Relaxed surfaces of Sc2WAl3 (Cmcm)

Miller indices refer to the conventional cell with roughly a = 5.4 Å, b = 9.3 Å, c = 8.7 Å. A slab's termination, or an adsorbate's site, needn't be the most stable one. Unless it was free, the lattice is the bulk crystal's, which may come from another functional.

A (110) slab (18 Al, 12 Sc and 6 W atoms, net moment 3 μB), relaxed in r2SCAN:
36
Lattice="5.3299 0 0 0 8.7417 0 0 0 27.408" pbc="T T F"
Al 0.099 6.556 7.397
Sc 2.697 4.907 7.664
Sc 2.697 8.206 7.664
Al 3.949 2.185 8.184
W 1.383 2.185 8.504
Al 0.023 0.008 9.048
Al 0.023 4.363 9.048
W 4.01 6.556 9.738
Al 1.391 6.556 9.812
Sc 2.694 0.602 10.579
Sc 2.694 3.769 10.579
Al 5.315 2.185 10.701
Al 2.722 6.556 12.059
Sc 5.324 4.94 12.172
Sc 5.324 8.172 12.172
Al 1.311 2.185 12.952
W 4.025 2.185 12.956
Al 2.714 0 13.704
Al 2.714 4.371 13.704
W 1.402 6.556 14.451
Al 4.117 6.556 14.456
Sc 0.104 0.569 15.236
Sc 0.104 3.802 15.236
Al 2.705 2.185 15.349
Al 0.113 6.556 16.707
Sc 2.734 4.973 16.829
Sc 2.734 8.14 16.829
Al 4.036 2.185 17.596
W 1.418 2.185 17.67
Al 0.075 4.379 18.36
Al 0.075 8.734 18.36
W 4.045 6.556 18.904
Al 1.478 6.556 19.224
Sc 2.73 0.536 19.743
Sc 2.73 3.835 19.743
Al 5.329 2.185 20.011

A (001) slab (24 Al, 16 Sc and 8 W atoms, net moment 5.7 μB), relaxed in r2SCAN with the first 26 atoms held:
48
Lattice="5.3299 0 0 -0.0976 9.2874 0 0 0 32.3834" pbc="T T F"
Sc 0.001 3.116 11.821
Sc 2.617 7.759 11.821
Al 0 0 12.394
Al 2.616 4.644 12.394
Sc 2.615 1.528 12.968
Sc 5.231 6.172 12.968
Al 0.003 1.61 14.58
W 1.314 3.883 14.58
Al 4.02 3.856 14.58
Al 2.619 6.254 14.58
Al 1.307 8.499 14.58
W 3.93 8.526 14.58
Sc 2.615 1.528 16.192
Sc 5.231 6.172 16.192
Al 0 0 16.765
Al 2.616 4.644 16.765
Sc 0.001 3.116 17.339
Sc 2.617 7.759 17.339
W 1.302 0.761 18.951
Al 3.926 0.788 18.951
Al 2.613 3.033 18.951
Al 1.212 5.432 18.951
W 3.918 5.405 18.951
Al 5.23 7.677 18.951
Sc 0.001 3.116 20.563
Sc 2.617 7.759 20.563
Sc 2.56 1.519 7.682
Al 5.242 0.155 7.944
Al 2.708 4.513 8.05
Sc -0.012 3.158 8.685
Sc 2.611 7.713 8.688
W 1.317 0.753 10.173
Al 3.942 0.778 10.207
Al 2.617 3.036 10.245
Al 1.228 5.439 10.191
W 3.922 5.428 10.215
Al 5.238 7.702 10.156
Al 0.045 0.017 21.135
Al 2.609 4.634 21.127
Sc 5.189 6.149 21.683
Sc 2.589 1.518 21.952
W 1.14 3.937 23.135
W 3.973 8.396 23.143
Al 5.257 1.543 23.44
Al 3.84 3.805 23.439
Al 2.561 6.188 23.377
Al 1.302 8.5 23.43
Sc 5.245 6.156 24.676

A (112) slab (24 Al, 16 Sc and 8 W atoms, net moment 3.3 μB), relaxed in r2SCAN:
48
Lattice="5.3299 0 0 -0.0976 12.7543 0 0 0 27.3781" pbc="T T F"
Sc 2.717 0.659 7.69
Al 1.252 10.731 7.774
W 3.913 10.795 8.149
Sc 5.254 8.016 8.359
Al 2.499 3.767 8.509
Al 0.071 0.034 8.91
Al 2.642 6.311 8.877
Al 2.554 9.027 9.381
Sc 0.04 4.899 9.577
W 1.355 2.029 10.014
Al 3.977 2.138 9.956
Sc 2.674 12.035 10.388
Sc 5.195 10.114 10.61
W 1.281 7.336 10.984
Al 3.989 7.276 10.989
Sc 2.634 4.491 11.465
Al 0.026 0.343 11.635
Al 0.016 3.004 12.101
Al 2.614 9.345 12.113
Al 0.002 5.683 12.575
Sc 2.733 1.494 12.733
Al 1.221 11.437 13.154
W 3.931 11.43 13.179
Sc -0.003 8.65 13.546
Sc 2.619 6.715 13.832
Al 1.396 3.927 14.224
W 4.015 3.935 14.199
Sc 5.311 1.116 14.645
Al 2.614 9.681 14.803
Al 0.002 6.019 15.265
Al 2.601 12.36 15.277
Al 2.688 2.267 15.743
Sc -0.018 10.874 15.913
W 1.335 8.028 16.394
Al 3.957 8.088 16.389
Sc 2.751 5.251 16.768
Sc 5.273 3.33 16.99
Al 4.067 0.472 17.422
W 1.359 0.581 17.364
Sc 2.576 10.465 17.801
Al 0.062 6.338 17.997
Al 2.643 2.576 18.468
Al -0.026 9.053 18.501
Al 0.117 11.598 18.869
Sc 2.692 7.348 19.019
W 4.033 4.57 19.229
Al 1.365 4.634 19.604
Sc -0.003 1.952 19.688

A (111) slab (36 Al, 24 Sc and 12 W atoms, net moment 7.7 μB), relaxed in r2SCAN:
72
Lattice="5.3299 0 0 -0.0976 19.797 0 0 0 27.2029" pbc="T T F"
Al 5.107 15.929 7.633
Al 5.143 13.38 7.899
Al 2.627 3.567 7.974
Sc 2.696 0.333 8.093
Sc -0.05 10.123 8.085
Sc 0.025 4.839 8.598
Sc 2.623 14.744 8.567
Al 3.961 7.557 9.046
Al 1.311 17.54 9.034
W 3.946 17.561 9.242
W 1.287 7.636 9.319
Al 2.638 9.866 9.425
Al 0.036 0.007 9.471
Al 3.974 2.356 9.838
W 3.943 12.15 9.827
Al 1.237 12.215 9.782
W 1.358 2.302 9.853
Sc 2.61 5.114 10.477
Sc 5.222 14.997 10.49
Sc 0.034 9.661 11.075
Al 2.587 16.455 11.134
Sc 2.648 19.612 11.11
Al 5.256 6.539 11.164
Al 2.621 13.754 11.524
Al 0.016 3.858 11.583
Al 0.022 1.182 11.948
Sc 2.58 7.925 11.95
Al 2.63 11.072 11.92
Sc 5.23 17.848 11.982
Sc 0.005 12.529 12.624
Sc 2.735 2.645 12.658
W 1.307 15.331 13.231
Al 1.398 5.421 13.296
W 4.023 5.428 13.272
Al 4.011 15.316 13.269
Al 0 7.72 13.601
Al 2.616 17.619 13.601
Al 1.319 0.124 13.934
W 1.307 10.012 13.931
Al 3.932 10.019 13.907
W 4.023 0.109 13.972
Sc 2.594 12.795 14.545
Sc -0.005 2.911 14.578
Sc 0.002 17.389 15.221
Al 2.7 4.369 15.283
Sc 2.75 7.515 15.253
Al -0.022 14.258 15.255
Al -0.016 11.582 15.62
Al 2.709 1.686 15.679
Al 0.074 8.902 16.039
Sc 5.296 5.779 16.128
Sc 2.584 15.625 16.093
Al 2.646 18.782 16.069
Sc 0.108 0.443 16.713
Sc 2.72 10.326 16.726
W 3.972 13.138 17.35
Al 4.093 3.225 17.421
W 1.387 3.29 17.376
Al 1.356 13.084 17.365
Al -0.036 15.433 17.732
Al 2.692 5.574 17.778
W 4.043 7.804 17.884
W 1.287 17.676 17.961
Al 1.369 7.883 18.157
Al 3.921 17.697 18.169
Sc 2.707 0.697 18.635
Sc -0.025 10.601 18.605
Sc 0.05 5.317 19.118
Sc 2.634 15.107 19.11
Al 2.703 11.873 19.229
Al 0.186 2.06 19.304
Al 0.125 19.308 19.57

A (113) slab (30 Al, 20 Sc and 10 W atoms, net moment 4.8 μB), relaxed in r2SCAN with the first 18 atoms held:
60
Lattice="5.3299 0 0 2.5185 16.4466 0 0 0 27.0022" pbc="T T F"
Al 3.828 14.342 11.35
W 6.534 14.319 11.365
Sc 2.715 0.724 11.479
Al 5.333 4.849 12.148
Al 2.616 8.58 12.386
Al 5.23 12.311 12.625
Sc 2.517 16.436 13.294
Al 1.404 2.817 13.422
W 4.028 2.84 13.408
Sc 2.615 5.636 13.557
Al 5.232 14.836 13.621
Sc 5.331 7.59 13.684
W 3.918 10.386 13.833
Al 6.542 10.409 13.819
Sc 2.617 13.237 13.947
Al 2.716 0.915 14.616
Al 5.33 4.646 14.855
Al 2.613 8.377 15.093
Al 2.657 16.334 7.577
Al 2.455 3.744 7.832
Sc 5.246 7.954 8.447
Al 6.593 10.716 8.404
Al 2.63 6.169 8.645
Sc 2.556 13.448 8.712
Al 3.984 1.831 8.751
W 3.926 10.694 8.759
Sc 5.248 15.528 8.817
W 1.352 1.748 9.008
Sc 5.364 4.642 9.071
Al 2.56 8.737 9.647
Al 5.279 12.568 9.853
Al 2.515 16.248 10.205
Sc 2.624 3.877 10.836
Al 3.986 6.73 10.905
W 1.276 6.785 10.91
Sc 5.191 9.579 11.051
Al 5.318 2.312 11.165
Sc 2.652 11.509 11.183
Sc 5.233 12.487 15.765
W 3.925 15.331 15.94
Al 6.632 15.312 15.876
Sc 5.293 1.735 16.03
Al 2.636 10.932 16.053
Sc 2.753 3.648 16.183
W 1.339 6.444 16.332
Al 3.962 6.505 16.334
Sc 5.318 9.354 16.404
Al 2.596 13.45 17.233
Al 2.663 0.658 17.391
Al 5.385 4.493 17.589
W 6.572 11.402 18.147
Sc 2.571 8.611 18.169
Sc 5.237 14.157 18.314
W 4.026 2.526 18.468
Al 3.931 11.386 18.462
Sc 2.541 16.328 18.455
Al 5.304 7.053 18.596
Al 1.358 2.527 18.835
Sc 2.695 5.288 18.78
Al 5.464 9.497 19.42

A (101) slab (30 Al, 20 Sc and 10 W atoms, net moment 7.3 μB), relaxed in r2SCAN:
60
Lattice="9.2034 0 0 0 10.2638 0 0 0 26.3522" pbc="T T F"
W 7.639 8.411 7.867
Sc 1.608 4.602 8.447
Al 5.256 7.691 8.434
Sc 3.01 9.797 8.412
Al 3.792 2.533 8.547
Al 0.828 7.681 8.519
Al 0.056 0.03 8.577
Al 8.44 2.664 8.566
Al 4.502 5.085 8.686
Sc 6.255 0.371 8.919
Sc 7.619 5.758 8.902
W 1.537 1.873 9.776
W 3.034 7.03 9.777
Sc 6.199 3.23 10.555
Sc 7.615 8.375 10.598
Al 3.836 1.207 10.812
Al 0.791 6.322 10.838
Al 8.388 1.162 10.896
Al 0.008 3.729 10.89
Al 5.407 6.244 10.883
Al 4.601 8.846 10.886
Sc 3.022 4.189 11.197
Sc 1.589 9.355 11.166
W 6.116 0.448 12.04
W 7.699 5.573 12.041
Sc 1.587 1.816 12.893
Sc 3.027 6.966 12.884
Al 5.406 4.905 13.127
Al 8.393 10.048 13.131
Al 4.602 2.313 13.176
Al 0.81 4.843 13.221
Al 0 7.445 13.176
Al 3.797 9.986 13.225
Sc 7.617 2.811 13.459
Sc 6.177 7.925 13.468
W 3.088 4.179 14.312
W 1.505 9.318 14.311
Sc 6.181 0.438 15.155
Sc 7.615 5.535 15.186
Al 9.195 0.898 15.462
Al 5.367 3.42 15.54
Al 0.816 3.464 15.456
Al 4.603 6.045 15.466
Al 3.797 8.647 15.469
Al 8.413 8.569 15.514
Sc 3.005 1.397 15.798
Sc 1.588 6.516 15.754
W 7.666 2.753 16.577
W 6.17 7.86 16.575
Sc 2.948 4.256 17.433
Sc 1.585 9.132 17.45
Al 4.701 9.805 17.666
Al 0.763 1.962 17.786
Al 5.412 2.093 17.805
Al 9.148 4.597 17.776
Al 8.376 7.21 17.833
Sc 7.595 0.025 17.905
Sc 6.193 5.093 17.941
Al 3.947 7.199 17.918
W 1.565 6.479 18.485

A (113) slab (60 Al, 40 Sc and 20 W atoms, net moment 10.2 μB), relaxed in r2SCAN:
120
Lattice="10.6598 0 0 2.5185 16.4466 0 0 0 27.241" pbc="T T F"
Al 2.669 16.347 7.589
Al 2.482 3.73 7.84
Al 7.814 3.746 7.828
Sc 5.25 7.944 8.439
Sc 10.581 7.944 8.445
Al 6.594 10.699 8.4
Al 11.93 10.716 8.395
Al 2.637 6.167 8.632
Al 7.966 6.179 8.64
W 3.933 10.69 8.745
Sc 2.572 13.461 8.71
Al 9.324 1.837 8.763
Al 4.017 1.854 8.803
W 9.257 10.702 8.773
Sc 7.936 13.341 8.78
Sc 10.632 15.508 8.874
Sc 5.203 15.555 8.894
W 1.377 1.758 9.032
W 6.688 1.846 9.108
Sc 5.384 4.612 9.088
Sc 10.7 4.637 9.072
Al 2.563 8.733 9.632
Al 7.891 8.729 9.643
Al 5.278 12.574 9.83
Al 10.631 12.569 9.853
Al 7.881 16.225 10.005
Al 2.536 16.272 10.229
Sc 7.948 3.865 10.847
Sc 2.632 3.89 10.871
Al 3.986 6.72 10.895
Al 9.315 6.716 10.893
W 1.276 6.768 10.885
W 6.603 6.779 10.907
Sc 5.191 9.576 11.037
Sc 10.524 9.576 11.045
Al 5.315 2.3 11.213
Al 10.661 2.326 11.189
Sc 2.66 11.507 11.167
Sc 7.987 11.487 11.202
W 6.559 14.344 11.296
W 11.875 14.333 11.336
Al 3.846 14.349 11.373
Al 9.174 14.362 11.356
Sc 2.734 0.739 11.514
Sc 8.035 0.743 11.487
Al 5.328 4.871 12.179
Al 10.664 4.865 12.164
Al 2.611 8.538 12.367
Al 7.942 8.534 12.383
Al 5.243 12.332 12.605
Al 10.572 12.329 12.62
Sc 7.837 16.437 13.305
Sc 13.172 16.44 13.325
W 4.029 2.838 13.421
W 9.353 2.848 13.427
Al 1.402 2.819 13.464
Al 6.729 2.821 13.48
Sc 2.62 5.638 13.59
Sc 7.947 5.632 13.58
Al 5.232 14.836 13.621
Al 10.562 14.836 13.621
Sc 5.326 7.588 13.651
Sc 10.659 7.594 13.661
W 3.917 10.388 13.82
Al 6.544 10.407 13.777
W 9.253 10.379 13.814
Al 11.877 10.405 13.761
Sc 2.627 13.236 13.936
Sc 7.953 13.233 13.916
Al 2.703 0.894 14.636
Al 8.034 0.897 14.621
Al 5.335 4.688 14.874
Al 10.664 4.692 14.858
Al 2.618 8.355 15.062
Al 7.942 8.361 15.077
Sc 5.213 12.487 15.727
Sc 10.571 12.483 15.754
W 3.905 15.329 15.945
Al 6.618 15.324 15.868
W 9.249 15.34 15.905
Al 11.951 15.311 15.885
Sc 10.619 1.739 16.039
Al 2.631 10.927 16.028
Sc 5.286 1.719 16.074
Al 7.945 10.9 16.052
Sc 2.755 3.65 16.204
Sc 8.082 3.65 16.196
W 1.343 6.448 16.334
Al 3.96 6.506 16.346
Al 9.291 6.51 16.348
W 6.671 6.458 16.356
Sc 5.314 9.336 16.37
Sc 10.658 9.361 16.394
Al 7.928 13.401 17.012
Al 2.583 13.448 17.236
Al 2.668 0.652 17.411
Al 7.975 0.657 17.388
Al 5.383 4.494 17.609
Al 10.715 4.497 17.598
W 11.918 11.38 18.133
Sc 2.562 8.614 18.153
Sc 7.906 8.589 18.169
W 6.569 11.468 18.209
Sc 5.261 14.117 18.347
Al 3.929 11.373 18.438
Sc 10.492 14.165 18.367
W 4.013 2.536 18.496
W 9.349 2.524 18.468
Al 9.282 11.389 18.478
Sc 7.893 16.212 18.531
Sc 2.528 16.332 18.461
Al 10.64 7.047 18.601
Al 5.309 7.059 18.609
Al 1.352 2.527 18.841
Al 6.676 2.51 18.846
Sc 2.696 5.282 18.802
Sc 8.025 5.282 18.796
Al 5.464 9.496 19.401
Al 10.792 9.48 19.413
Al 7.796 13.326 19.652
